Relaxed point defects in BaBiO3 (P21/c)

Each is one defect in a periodic cell, named by the atoms that it adds and removes. Nearby atoms may have rearranged, and its site needn't be the most stable one. Unless it was free, the lattice is the bulk crystal's, which may come from another functional.

Bi in place of one O atom (Ba16Bi17O47, charge +3), loosely relaxed in r2SCAN:
80
Lattice="-6.1705 6.1545 8.6741 6.1705 6.1545 -8.6741 -6.2286 6.1545 -8.7002" pbc="T T T"
O -1.61 10.728 -13.31
O -2.816 9.358 -10.934
Ba -0.068 9.36 -10.926
Ba -3.11 12.316 -10.897
O -0.292 12.371 -10.748
O 1.339 7.764 -9.183
O -4.857 7.729 -9.149
O 1.362 10.679 -9.086
O -4.864 10.716 -9.023
O -4.601 13.712 -9.023
Bi -3.162 9.249 -8.78
Bi -0.01 6.2 -8.697
O -1.635 7.572 -8.711
Bi 2.954 9.234 -8.705
Bi -6.213 12.337 -8.713
Bi -0.007 12.231 -8.647
O 4.63 7.54 -8.495
O -1.655 10.889 -8.533
Ba -6.101 9.116 -7.134
Ba -0.364 9.212 -6.701
Ba -3.003 6.067 -6.582
O -5.685 6.254 -6.648
O 0.172 6.48 -6.594
O 2.209 9.206 -6.588
O -5.812 12.39 -6.613
O -3.408 15.334 -6.56
Ba 3.005 6.138 -6.524
Ba -3.072 12.321 -6.54
Ba -6.118 15.386 -6.492
O -3.42 9.151 -6.427
O -7.731 7.766 -5.066
O -1.487 4.46 -4.642
Bi 2.657 9.335 -4.55
O -1.413 10.485 -4.562
Bi -6.202 6.142 -4.464
O -7.941 13.823 -4.507
O -1.789 13.79 -4.535
Bi -3.104 3.104 -4.388
O -2.049 7.466 -4.418
Bi -6.121 12.445 -4.389
Bi 3.065 3.118 -4.338
O -4.494 4.677 -4.266
Bi -0.118 6.215 -4.33
Bi -3.169 9.294 -4.318
O -4.329 11.104 -4.283
Bi -0.08 12.238 -4.28
O 1.648 4.705 -4.202
O -4.833 14.072 -4.113
Bi -6.905 9.418 -4.045
O -5.122 8.196 -3.896
O 1.467 7.832 -3.836
O -8.168 9.04 -2.394
Ba -0.068 3.139 -2.281
O -2.817 3.162 -2.286
Ba -3.168 6.126 -2.156
O -2.951 9.316 -2.21
Ba -3.186 12.41 -2.163
Ba -9.292 12.461 -2.159
O -0.443 6.126 -2.089
Ba -0.091 9.256 -2.069
O -6.435 11.963 -2.127
O -0.526 12.123 -2.077
Ba -5.808 9.172 -1.242
O -10.83 10.841 -0.316
Bi -9.182 9.206 -0.056
O -4.463 7.385 0.033
Bi 0.016 12.267 -0.037
Bi -2.908 9.296 0.106
O -4.496 11.045 0.077
O -1.578 4.788 0.341
O -1.305 7.819 0.289
O -7.494 7.737 0.424
O -7.512 10.711 0.397
O -1.355 10.739 0.515
O -5.872 5.921 2.12
Ba -3.138 6.302 2.087
O -3.407 9.154 2.236
Ba -6.17 9.161 2.358
O -4.677 7.848 4.576
O -4.618 4.762 4.962

Bi in place of one O atom (Ba16Bi17O47, charge +5), loosely relaxed in r2SCAN:
80
Lattice="-6.1705 6.1545 8.6741 6.1705 6.1545 -8.6741 -6.2286 6.1545 -8.7002" pbc="T T T"
O -1.815 10.927 -13.222
Bi -0.06 12.304 -13.045
Bi -3.09 15.13 -12.929
O 1.355 10.801 -12.801
O -2.751 9.206 -10.937
Ba 0.008 9.273 -10.804
Ba -3.138 12.246 -10.788
O -0.294 12.399 -10.817
O -4.765 7.578 -8.982
O -4.611 10.877 -8.976
O -4.672 16.903 -9.034
O 1.37 7.699 -8.785
Bi -3.041 9.176 -8.76
O -4.924 13.957 -8.792
Bi 3.056 9.153 -8.708
O -1.364 10.571 -8.676
Bi -6.183 12.262 -8.722
Bi -0.143 12.296 -8.718
Bi -3.15 15.33 -8.672
O 4.609 7.457 -8.587
O -1.891 13.522 -8.543
O -1.557 7.563 -8.393
Ba -5.739 8.804 -6.707
O -5.848 6.032 -6.63
Ba 3.03 6.068 -6.635
O -5.94 11.973 -6.58
O -0.205 12.256 -6.603
O 0.233 6.035 -6.451
Ba -3.027 6.064 -6.49
O 3.179 9.05 -6.492
Ba -0.049 9.202 -6.518
Ba -6.248 15.335 -6.492
O -3.315 15.388 -6.499
O -3.148 9.27 -6.423
Ba -3.046 12.187 -6.446
O -7.166 9.934 -4.749
O -7.959 13.904 -4.713
O -1.524 4.627 -4.501
O -1.641 7.547 -4.537
O -1.398 10.505 -4.42
O -1.662 13.723 -4.379
Bi 3.054 3.168 -4.304
Bi -0.052 6.119 -4.287
O -4.604 7.763 -4.253
Bi -3.048 9.201 -4.302
Bi -0.072 12.248 -4.266
Bi -3.143 15.357 -4.317
Bi -6.076 12.291 -4.199
O 1.301 7.695 -4.111
O -4.349 10.892 -4.028
O -4.719 13.897 -4.016
O 1.496 4.669 -3.901
O -2.898 3.175 -2.206
Ba -3.186 6.158 -2.185
O -2.854 9.058 -2.199
Ba -9.36 12.329 -2.222
Ba -0.027 3.047 -2.147
O -0.406 6.118 -2.135
O -8.974 9.111 -2.086
Ba -0.046 9.184 -2.134
Ba -6.102 9.272 -2.139
O -0.323 12.078 -2.107
O -6.569 12.202 -2.057
Ba -3.057 12.352 -2.134
O -4.556 10.906 -0.235
O -4.582 4.831 -0.054
O -5.068 7.88 -0.032
Bi -3.106 9.25 -0.01
Bi 0.019 12.182 -0.032
Bi -6.215 12.26 0.029
O -1.658 7.329 0.3
O -1.395 10.614 0.275
O -7.635 10.669 0.263
O -1.156 4.262 0.351
Ba -3.918 6.92 2.175
Ba -6.419 9.304 2.231
O -3.578 9.514 2.273
Bi -1.794 4.873 2.365
O -4.003 4.658 4.313
O -4.703 7.912 4.566

Bi in place of one O atom (Ba16Bi17O47, charge -1), loosely relaxed in r2SCAN:
80
Lattice="-6.1705 6.1545 8.6741 6.1705 6.1545 -8.6741 -6.2286 6.1545 -8.7002" pbc="T T T"
O -1.546 10.587 -13.539
Bi -0.114 12.175 -12.968
O 1.422 10.801 -12.837
Ba -0.061 9.157 -10.959
O -2.794 9.37 -10.97
Ba -3.15 12.293 -10.761
O -0.553 11.944 -10.733
O 1.39 10.641 -9.268
O -4.828 7.867 -9.208
O -4.659 10.791 -9.11
O -4.655 13.934 -9.133
O 1.289 7.862 -8.999
Bi -3.156 9.233 -8.731
Bi 2.918 9.257 -8.684
Bi -0.019 12.152 -8.694
Bi -6.22 6.19 -8.636
Bi -0.04 6.232 -8.633
O -1.681 7.551 -8.362
O -1.609 10.776 -8.358
O 4.361 7.65 -8.325
Ba -6.182 9.401 -7.371
O -3.349 15.299 -6.744
Ba 3.072 5.942 -6.61
Ba -3.126 5.966 -6.557
O -3.594 9.263 -6.586
O 2.208 9.639 -6.621
O -5.689 12.283 -6.571
O 0.418 6.406 -6.484
Ba -0.349 9.183 -6.493
Ba -3.01 12.312 -6.531
Ba -6.083 15.301 -6.481
O -5.753 6.448 -6.424
O -7.809 10.61 -5.164
O -1.83 7.36 -4.699
O -1.262 4.502 -4.625
Bi 2.858 9.125 -4.635
O -1.554 13.734 -4.586
O -7.96 13.833 -4.6
O -1.698 10.765 -4.548
Bi 3.053 3.125 -4.369
Bi -0.049 6.219 -4.387
Bi -6.302 12.316 -4.39
Bi -6.469 8.994 -4.344
Bi -3.144 9.111 -4.252
Bi -0.031 12.201 -4.281
Bi -3.086 15.307 -4.346
O 1.743 4.993 -4.155
O 0.951 8.06 -4.126
O -4.623 13.751 -4.106
O -5.068 10.471 -3.628
O -4.861 7.671 -3.421
O -7.839 8.862 -2.777
Ba -0.027 3.195 -2.339
O -0.368 6.157 -2.308
O -2.744 2.948 -2.153
Ba -3.121 6.064 -2.175
Ba -3.138 12.38 -2.18
Ba -9.37 12.513 -2.187
O -2.595 9.113 -2.109
O -0.46 12.179 -2.128
Ba 0.026 9.4 -2.046
O -6.674 12.377 -2.031
Ba -5.822 9.237 -1.28
O -10.666 10.98 -0.211
O -4.514 7.304 -0.12
Bi -9.201 9.275 -0.142
O -4.465 11.183 -0.093
Bi 0.013 6.273 -0.045
O -1.78 4.714 0.071
Bi -2.915 9.196 0.092
O -7.578 7.626 0.247
O -1.328 10.594 0.455
O -7.43 10.691 0.486
O -1.492 7.746 0.638
O -5.923 5.99 2.073
Ba -3.159 6.17 2.147
O -3.599 9.29 2.248
Ba -6.263 9.012 2.293
O -4.729 7.889 4.619
O -4.262 4.526 4.98

Bi in place of one O atom (Ba16Bi17O47, charge -3), loosely relaxed in r2SCAN:
80
Lattice="-6.1705 6.1545 8.6741 6.1705 6.1545 -8.6741 -6.2286 6.1545 -8.7002" pbc="T T T"
O -1.469 10.469 -13.44
Bi -0.07 12.256 -13.073
O -2.69 9.225 -10.987
Ba -0.051 9.423 -10.911
Ba -3.164 12.384 -10.856
O -0.51 12.135 -10.788
O -4.919 7.843 -9.209
O 1.229 7.924 -9.17
O -4.691 10.783 -9.146
O -4.639 13.859 -9.052
Bi -3.175 9.228 -8.755
Bi -0.016 6.212 -8.678
Bi 2.944 9.251 -8.665
Bi -0.017 12.195 -8.669
Bi -6.21 12.348 -8.715
O -1.787 7.465 -8.519
O 4.473 7.461 -8.44
O -1.573 10.722 -8.437
Ba -6.167 9.144 -7.24
O -3.46 15.366 -6.684
O -5.666 6.318 -6.588
O 0.408 6.436 -6.571
Ba -0.408 9.099 -6.601
O -3.61 9.309 -6.598
Ba -3.039 5.962 -6.535
Ba 3.104 6.009 -6.503
O 2.047 9.733 -6.54
Ba -3.08 12.238 -6.496
O -5.8 12.285 -6.549
Ba -6.115 15.223 -6.5
O -7.797 7.958 -5.366
O -1.802 7.465 -4.702
O -8.119 13.638 -4.652
O -1.324 4.423 -4.594
Bi 2.749 9.508 -4.575
O -1.412 10.521 -4.633
O -1.799 13.66 -4.581
Bi -0.032 6.215 -4.385
Bi -3.119 3.111 -4.323
Bi -3.164 9.267 -4.303
Bi -0.093 12.232 -4.261
Bi -6.203 12.358 -4.333
O 1.824 4.757 -4.069
O -4.446 5.018 -4.127
Bi -6.758 9.3 -4.121
O -4.353 11.188 -4.082
O -5.06 14.08 -4.081
O 1.587 7.914 -3.984
O -5.179 7.984 -3.576
O -8.076 8.88 -2.569
Ba -0.028 3.257 -2.296
Ba -3.096 6.247 -2.164
O -0.389 6.239 -2.166
Ba -9.354 12.537 -2.155
O -2.692 3.054 -2.137
O -2.653 9.134 -2.115
Ba -0.008 9.255 -2.075
O -6.645 11.965 -2.127
O -0.566 12.106 -2.084
Ba -3.173 12.531 -2.149
Ba -5.896 9.241 -1.195
O -4.596 4.662 -0.583
O -10.697 10.959 -0.317
Bi -9.208 9.254 -0.081
O -4.378 11.149 -0.112
O -4.502 7.462 -0.04
Bi 0.002 12.267 -0.006
Bi -2.926 9.291 0.07
O -1.615 4.694 0.261
O -7.635 7.676 0.332
O -1.476 7.726 0.447
O -7.447 10.618 0.549
O -1.269 10.605 0.55
Ba -3.186 6.271 1.988
O -5.91 6.107 2.163
O -3.585 9.229 2.279
Ba -6.27 8.994 2.372
Bi -3.097 9.218 4.325
O -4.756 7.917 4.68
O -4.625 4.709 5.159

O in place of one Ba atom (Ba15Bi16O49, charge -2, atomic moments summing to 1.8 μB), loosely relaxed in r2SCAN:
80
Lattice="-6.1705 6.1545 8.6741 6.1705 6.1545 -8.6741 -6.2286 6.1545 -8.7002" pbc="T T T"
Bi -0.057 12.302 -17.331
O -1.733 13.869 -13.514
O -1.695 10.69 -13.406
Bi -3.152 9.208 -12.992
Bi 3.032 9.241 -13.021
Bi -0.199 12.312 -12.974
Bi -3.153 15.361 -13.008
O 1.491 10.688 -12.793
O -2.614 8.911 -10.923
Ba 0.041 9.287 -10.826
O -0.136 12.301 -10.749
O -3.46 12.157 -10.563
O -4.242 11.341 -9.95
O 1.286 7.821 -8.879
O -4.96 7.862 -8.909
Bi -3.06 9.246 -8.752
O -5.139 14.272 -8.769
Bi -0.045 6.156 -8.665
Bi -3.173 15.256 -8.749
Bi -0.05 12.301 -8.65
O 4.463 7.422 -8.373
O -1.791 7.569 -8.381
O -1.259 10.536 -8.429
O -1.642 13.652 -8.204
O 0.27 6.182 -6.573
Ba -3.132 6.036 -6.515
Ba 3.024 6.052 -6.489
O -5.872 6.15 -6.547
Ba -6.231 9.134 -6.506
Ba -0.035 9.117 -6.467
O -5.69 12.132 -6.532
Ba -6.219 15.379 -6.507
O -3.49 9.393 -6.438
O 2.699 9.376 -6.413
O -3.455 15.4 -6.445
Ba -3.002 12.265 -6.338
O -1.723 7.64 -4.736
O -7.803 13.895 -4.733
O -1.702 4.625 -4.563
O -7.787 10.68 -4.635
O -1.589 10.66 -4.512
Bi -6.197 12.283 -4.396
Bi -3.135 9.196 -4.347
Bi 0.018 12.275 -4.291
Bi -0.008 6.163 -4.23
O -4.712 7.781 -4.152
O 1.391 7.94 -4.236
O 1.383 4.32 -4.132
O -4.556 13.834 -4.081
O -4.538 10.771 -3.94
O -2.781 9.073 -2.253
O -8.864 9.348 -2.283
O -2.823 3.04 -2.24
Ba -0.088 3.005 -2.221
Ba -3.257 6.209 -2.246
O -0.599 6.392 -2.154
Ba -0.036 9.301 -2.173
Ba -9.255 12.278 -2.159
Ba -6.146 9.312 -2.127
O -6.522 12.327 -2.093
O -0.41 12.326 -2.061
Ba -3.151 12.356 -2.113
O -4.468 4.868 -0.19
O -4.943 7.881 -0.156
O -10.717 11.012 -0.245
O -4.565 10.951 -0.247
Bi -3.061 3.108 0.044
Bi -0.024 6.211 -0.018
O -1.155 4.257 0.099
Bi -3.112 9.155 0.066
O -7.599 10.708 0.232
O -1.318 10.639 0.25
O -1.746 7.371 0.443
O -5.873 6.098 2.14
Ba -6.256 9.235 2.172
Ba -3.16 6.101 2.302
O -3.533 9.253 2.26
O -7.753 7.786 4.126
O -4.463 7.579 4.634
O -4.499 4.648 4.704

O in place of one Ba atom (Ba15Bi16O49, charge -4), loosely relaxed in r2SCAN:
80
Lattice="-6.1705 6.1545 8.6741 6.1705 6.1545 -8.6741 -6.2286 6.1545 -8.7002" pbc="T T T"
O -1.655 10.698 -13.513
O -1.745 13.846 -13.528
Bi -3.131 9.239 -13.047
Bi -0.167 12.327 -13.022
O -2.581 9.02 -11.006
Ba 0.091 9.326 -10.813
O -0.187 12.235 -10.788
O -4.754 7.676 -9.051
O 1.327 7.759 -8.956
O -3.934 11.45 -8.99
O -5.16 14.381 -8.931
Bi -2.991 9.29 -8.782
O -5.013 10.38 -8.824
Bi -3.197 15.271 -8.788
Bi -6.174 6.167 -8.702
O 4.649 7.587 -8.437
O -1.116 10.514 -8.379
O -1.632 7.514 -8.304
O -1.616 13.659 -8.296
Ba -3.112 6.05 -6.585
O 0.406 6.13 -6.616
Ba 3.091 6.115 -6.572
O -5.821 6.212 -6.588
Ba -6.193 9.188 -6.552
Ba -6.232 15.348 -6.593
Ba -0.061 9.03 -6.471
O -3.457 9.349 -6.472
Ba -3.04 12.238 -6.47
O -5.668 12.464 -6.504
O -3.519 15.345 -6.457
O 2.595 9.208 -6.437
O -1.612 4.565 -4.808
O -7.84 13.878 -4.795
O -1.784 7.594 -4.696
O -7.745 10.634 -4.688
O -1.503 10.615 -4.621
O -1.642 13.895 -4.583
Bi -3.116 3.114 -4.38
Bi -3.114 9.227 -4.378
Bi -6.184 12.351 -4.411
Bi 0.001 6.118 -4.264
Bi 3.076 9.205 -4.335
O 1.465 4.41 -4.122
O -4.584 4.631 -4.133
O -4.759 7.887 -4.128
O 1.383 7.962 -4.108
O -4.459 10.852 -4.025
O -4.615 13.942 -3.961
O -2.727 3.157 -2.288
Ba -3.247 6.264 -2.255
O -2.722 9.124 -2.285
O -8.863 9.38 -2.299
Ba -0.005 3.049 -2.221
O -0.648 5.913 -2.222
Ba -6.17 9.377 -2.188
Ba -0.017 9.416 -2.233
Ba -9.276 12.343 -2.172
Ba -3.137 12.424 -2.151
O -6.597 12.335 -2.1
O -0.405 12.259 -2.111
O -4.608 10.963 -0.399
O -4.46 4.892 -0.259
O -4.907 7.89 -0.305
O -10.705 10.977 -0.293
Bi -6.196 6.161 -0.016
Bi -0.017 6.237 -0.047
Bi -3.117 9.206 0.005
Bi -6.209 12.308 -0.018
Bi -3.057 3.174 0.06
O -7.585 10.703 0.231
O -1.362 10.754 0.255
O -1.805 7.52 0.361
O -1.511 4.544 0.606
O -5.778 6.248 2.086
Ba -6.258 9.223 2.115
Ba -3.075 6.083 2.203
O -3.556 9.277 2.229
Bi -6.131 6.159 4.309
O -4.442 4.715 4.634
O -4.512 7.683 4.678

O in place of one Ba atom (Ba15Bi16O49, charge -3, atomic moments summing to 0.9 μB), loosely relaxed in r2SCAN:
80
Lattice="-6.1705 6.1545 8.6741 6.1705 6.1545 -8.6741 -6.2286 6.1545 -8.7002" pbc="T T T"
O -1.661 10.695 -13.492
O -1.737 13.865 -13.508
Bi -0.17 12.325 -13.018
O -2.598 9.02 -11.003
Ba 0.082 9.318 -10.823
O -0.177 12.243 -10.781
O -4.753 7.666 -9.025
O -3.932 11.48 -8.969
O 1.342 7.752 -8.95
O -5.147 14.281 -8.919
Bi -3.007 9.314 -8.782
O -5.061 10.444 -8.843
Bi -3.172 15.26 -8.782
Bi -6.186 6.162 -8.705
Bi -0.046 6.161 -8.687
O 4.656 7.601 -8.435
O -1.122 10.511 -8.39
O -1.621 7.544 -8.328
O -1.609 13.66 -8.279
Ba -3.115 6.082 -6.571
O 0.391 6.135 -6.596
Ba 3.1 6.118 -6.563
O -5.844 6.191 -6.59
O -5.731 12.398 -6.556
Ba -6.234 15.369 -6.596
Ba -0.045 9.054 -6.47
Ba -6.199 9.191 -6.548
O -3.463 9.353 -6.477
O -3.501 15.345 -6.468
O 2.638 9.259 -6.44
Ba -3.051 12.243 -6.446
O -1.628 4.592 -4.76
O -7.817 13.888 -4.785
O -1.763 7.605 -4.686
O -7.747 10.66 -4.69
O -1.511 10.624 -4.613
Bi -3.112 3.114 -4.382
Bi -3.111 9.223 -4.383
Bi -6.197 12.346 -4.397
Bi -9.303 15.387 -4.374
Bi 0.028 6.126 -4.268
Bi 3.081 9.218 -4.333
O 1.445 4.386 -4.146
O -4.599 4.616 -4.147
O -4.743 7.865 -4.134
O 1.394 7.955 -4.137
O -4.473 10.837 -4.031
O -4.59 13.92 -4.008
O -2.742 3.165 -2.284
Ba -3.23 6.258 -2.262
O -2.736 9.143 -2.282
O -8.861 9.374 -2.302
Ba -0.017 3.03 -2.223
Ba -6.172 9.345 -2.189
Ba -0.015 9.373 -2.227
Ba -9.291 12.328 -2.159
Ba -3.13 12.409 -2.161
O -0.564 6.007 -2.149
O -6.582 12.317 -2.117
O -0.397 12.257 -2.11
O -4.628 10.941 -0.368
O -4.469 4.883 -0.261
O -4.898 7.866 -0.299
O -10.773 10.911 -0.296
Bi -3.064 3.168 0.03
Bi -6.196 6.156 -0.012
Bi -0.038 6.235 -0.024
Bi -3.128 9.215 0.003
O -7.61 10.715 0.228
O -1.753 7.543 0.336
O -1.392 10.762 0.251
O -1.498 4.588 0.518
O -5.776 6.223 2.085
Ba -6.244 9.225 2.125
Ba -3.072 6.111 2.201
O -3.536 9.256 2.225
O -7.787 7.76 4.105
Bi -6.134 6.154 4.312
O -4.453 4.704 4.63
O -4.504 7.67 4.665

O in place of one Bi atom (Ba16Bi15O49, charge +1), loosely relaxed in r2SCAN:
80
Lattice="-6.1705 6.1545 8.6741 6.1705 6.1545 -8.6741 -6.2286 6.1545 -8.7002" pbc="T T T"
O -1.532 10.728 -13.243
O -1.599 13.72 -13.23
Bi -0.066 12.263 -12.981
Ba -0.036 9.196 -10.944
O -0.352 12.235 -10.898
Ba -3.201 12.364 -10.929
O -2.79 9.41 -10.804
O -4.86 8.256 -9.114
O 1.307 7.976 -8.898
O -4.757 13.893 -8.928
O -4.418 11.024 -8.803
O -4.535 16.745 -8.753
Bi 3.009 9.241 -8.691
Bi -3.036 9.351 -8.669
Bi -6.214 12.284 -8.704
Bi -3.094 15.312 -8.671
O 4.305 7.665 -8.582
O -1.941 7.543 -8.51
O -4.952 7.032 -8.441
O -1.773 13.689 -8.428
O -1.386 10.582 -8.305
Ba -6.292 8.808 -6.767
Ba -6.246 15.561 -6.713
Ba -3.271 6.06 -6.571
Ba 3.279 6.053 -6.649
O 2.773 9.303 -6.575
O 0.251 6.205 -6.461
O -3.505 9.201 -6.521
Ba -3.184 12.301 -6.46
O -5.983 12.43 -6.546
O -3.449 15.292 -6.476
Ba 0.025 9.143 -6.411
O -5.98 6.055 -6.31
O -7.582 10.673 -4.719
O -1.593 10.739 -4.674
O -1.677 7.641 -4.554
O -7.691 13.838 -4.57
O -1.579 13.858 -4.573
O -1.622 4.559 -4.517
Bi -9.289 9.238 -4.357
Bi -3.143 9.221 -4.37
Bi -6.238 12.277 -4.379
Bi -0.02 12.294 -4.361
Bi -3.154 15.355 -4.354
Bi -0.018 6.163 -4.347
Bi -9.307 15.355 -4.349
O 1.441 4.596 -4.202
O 1.45 10.786 -4.171
O -4.634 4.591 -4.054
O -4.685 7.693 -4.065
O 1.377 7.728 -4.055
O -4.565 10.81 -4.135
O -4.602 13.805 -4.121
Ba -0.163 3.066 -2.283
O -6.537 12.235 -2.268
O -0.28 12.258 -2.341
O -2.882 3.07 -2.207
O -0.261 6.022 -2.176
Ba -3.072 6.185 -2.212
O -2.804 9.216 -2.229
Ba -6.186 9.308 -2.221
O -8.956 9.163 -2.104
Ba 0.003 9.461 -2.011
Ba -2.925 12.303 -2.012
Ba -9.744 12.35 -1.897
O -4.672 7.797 -0.324
O -4.384 4.796 -0.227
O -4.57 10.776 -0.22
Bi -6.175 6.144 0.007
Bi -3.13 9.204 -0.039
Bi -6.258 12.301 -0.028
O -1.441 4.476 0.139
O -1.668 7.568 0.09
O -1.634 10.593 0.099
O -7.675 10.534 0.318
O -3.366 9.132 2.099
Ba -3.004 6.104 2.171
O -5.861 6.241 2.229
Ba -6.163 9.234 2.204
O -4.742 7.688 4.584

O in place of one Bi atom (Ba16Bi15O49, charge +3), loosely relaxed in r2SCAN:
80
Lattice="-6.1705 6.1545 8.6741 6.1705 6.1545 -8.6741 -6.2286 6.1545 -8.7002" pbc="T T T"
O -1.689 10.793 -13.215
O -1.67 13.802 -13.201
Bi -0.069 12.285 -12.969
Bi -3.144 15.382 -13.031
O 1.475 10.712 -12.789
Ba -0.027 9.178 -10.923
O -2.829 9.296 -10.883
Ba -3.194 12.336 -10.926
O -0.332 12.255 -10.898
O -4.911 8.243 -9.024
O -4.735 13.884 -8.875
O 1.318 7.976 -8.831
O -4.429 10.983 -8.826
O -4.508 16.752 -8.763
Bi 3.019 9.244 -8.682
Bi -3.056 9.324 -8.678
Bi -6.222 12.284 -8.701
Bi -3.098 15.304 -8.685
O 4.325 7.689 -8.575
O -4.976 6.963 -8.505
O -1.932 7.535 -8.506
O -1.782 13.678 -8.506
O -1.394 10.561 -8.429
Ba -6.3 8.906 -6.721
Ba -6.237 15.583 -6.703
Ba -3.291 6.066 -6.575
Ba 3.252 6.096 -6.645
O 0.215 6.16 -6.484
Ba -0.005 9.138 -6.453
O -3.469 9.203 -6.509
O 2.794 9.274 -6.481
O -6.054 12.32 -6.538
Ba -3.21 12.301 -6.472
O -3.389 15.305 -6.482
O -6.063 6.12 -6.302
O -7.764 10.676 -4.606
O -1.59 10.769 -4.635
O -7.736 13.937 -4.594
O -1.641 4.575 -4.479
O -1.641 7.693 -4.54
Bi -0.016 6.157 -4.355
Bi -3.138 9.22 -4.359
Bi -6.245 12.289 -4.361
Bi -0.014 12.287 -4.379
Bi -9.314 15.366 -4.361
Bi -3.15 15.355 -4.353
O 1.504 4.518 -4.182
O -4.62 10.741 -4.161
O -4.575 13.787 -4.172
O -4.672 7.667 -4.07
O 1.533 7.746 -4.132
O -0.178 12.278 -2.362
Ba -0.155 3.045 -2.265
O -2.915 3.069 -2.206
O -0.204 6.088 -2.173
Ba -3.058 6.177 -2.193
O -9.019 9.169 -2.21
O -2.814 9.224 -2.223
Ba -6.193 9.305 -2.196
O -6.51 12.293 -2.235
Ba 0.013 9.446 -1.992
Ba -9.65 12.322 -1.952
Ba -2.887 12.296 -2.011
O -4.393 4.781 -0.167
O -4.654 7.798 -0.244
O -4.561 10.782 -0.216
Bi -6.177 6.142 -0.001
Bi -3.121 9.215 -0.024
Bi -6.246 12.296 -0.025
O -1.476 4.488 0.12
O -1.664 7.604 0.11
O -1.635 10.607 0.108
O -7.643 10.493 0.196
Ba -3.018 6.131 2.175
O -5.888 6.189 2.229
O -3.374 9.178 2.171
Ba -6.18 9.25 2.179
O -7.692 7.73 4.128
O -4.613 4.597 4.519
O -4.587 7.662 4.522

O in place of one Bi atom (Ba16Bi15O49, charge -1), loosely relaxed in r2SCAN:
80
Lattice="-6.1705 6.1545 8.6741 6.1705 6.1545 -8.6741 -6.2286 6.1545 -8.7002" pbc="T T T"
O -1.708 13.683 -13.262
O -1.439 10.644 -13.226
Bi -0.074 12.301 -12.999
Ba -0.04 9.281 -10.912
O -0.434 12.267 -10.923
Ba -3.215 12.368 -10.88
O -2.825 9.275 -10.775
O 1.396 7.915 -8.946
O -4.55 10.928 -8.864
O -4.8 13.94 -8.891
O -4.595 7.891 -8.73
Bi 3.029 9.263 -8.673
Bi -0.045 6.139 -8.618
Bi -3.1 9.271 -8.636
O 4.399 7.75 -8.47
O -1.716 7.657 -8.382
O -1.512 10.654 -8.403
O -1.795 13.67 -8.415
Ba 3.396 6.031 -6.683
Ba -3.39 6.129 -6.694
Ba -6.259 8.94 -6.638
O 2.683 9.386 -6.569
Ba -6.197 15.471 -6.576
Ba -0.054 9.077 -6.499
O -3.467 9.347 -6.533
Ba -3.196 12.25 -6.509
O -5.984 12.414 -6.534
O -3.438 15.383 -6.547
O -6.029 6.138 -6.363
O 0.429 6.192 -6.409
O -1.39 10.728 -4.842
O -1.588 13.742 -4.841
O -1.66 7.472 -4.657
O -7.563 10.663 -4.645
O -1.376 4.526 -4.517
O -7.816 13.726 -4.533
Bi -6.235 12.297 -4.355
Bi 3.059 3.075 -4.304
Bi 0 6.156 -4.317
Bi -3.075 9.235 -4.349
Bi 3.039 9.222 -4.306
O -4.812 13.904 -4.158
O -4.646 4.725 -4.069
O 1.622 4.76 -4.127
O -4.846 7.757 -4.096
O -4.608 10.936 -4.101
O 1.261 7.834 -3.949
O -0.761 12.327 -2.486
O -0.305 6.015 -2.151
Ba -3.072 6.209 -2.242
Ba -6.18 9.327 -2.221
O -6.498 12.27 -2.239
O -2.827 3.053 -2.124
O -8.932 9.101 -2.105
O -2.753 9.199 -2.102
Ba -3.312 12.41 -2.073
Ba -9.461 12.423 -2.037
Ba -0.046 2.77 -1.887
Ba 0.044 9.699 -1.869
O -4.707 7.826 -0.361
O -4.449 4.753 -0.337
O -4.459 10.816 -0.193
O -10.526 10.755 -0.134
Bi -0.004 6.146 -0.014
Bi -6.17 6.163 -0.03
Bi -9.234 9.185 0.014
Bi -3.089 9.188 -0.004
O -1.426 4.517 0.249
O -1.695 7.487 0.175
O -7.564 10.483 0.243
O -1.526 10.484 0.295
O -5.642 6.263 2.141
O -3.408 9.069 2.13
Ba -2.943 6.082 2.189
Ba -6.157 9.24 2.214
Bi -6.184 6.169 4.156
Bi -9.251 9.235 4.314
O -4.618 4.828 4.695
O -4.856 7.775 4.667
O -5.87 6.22 7.126
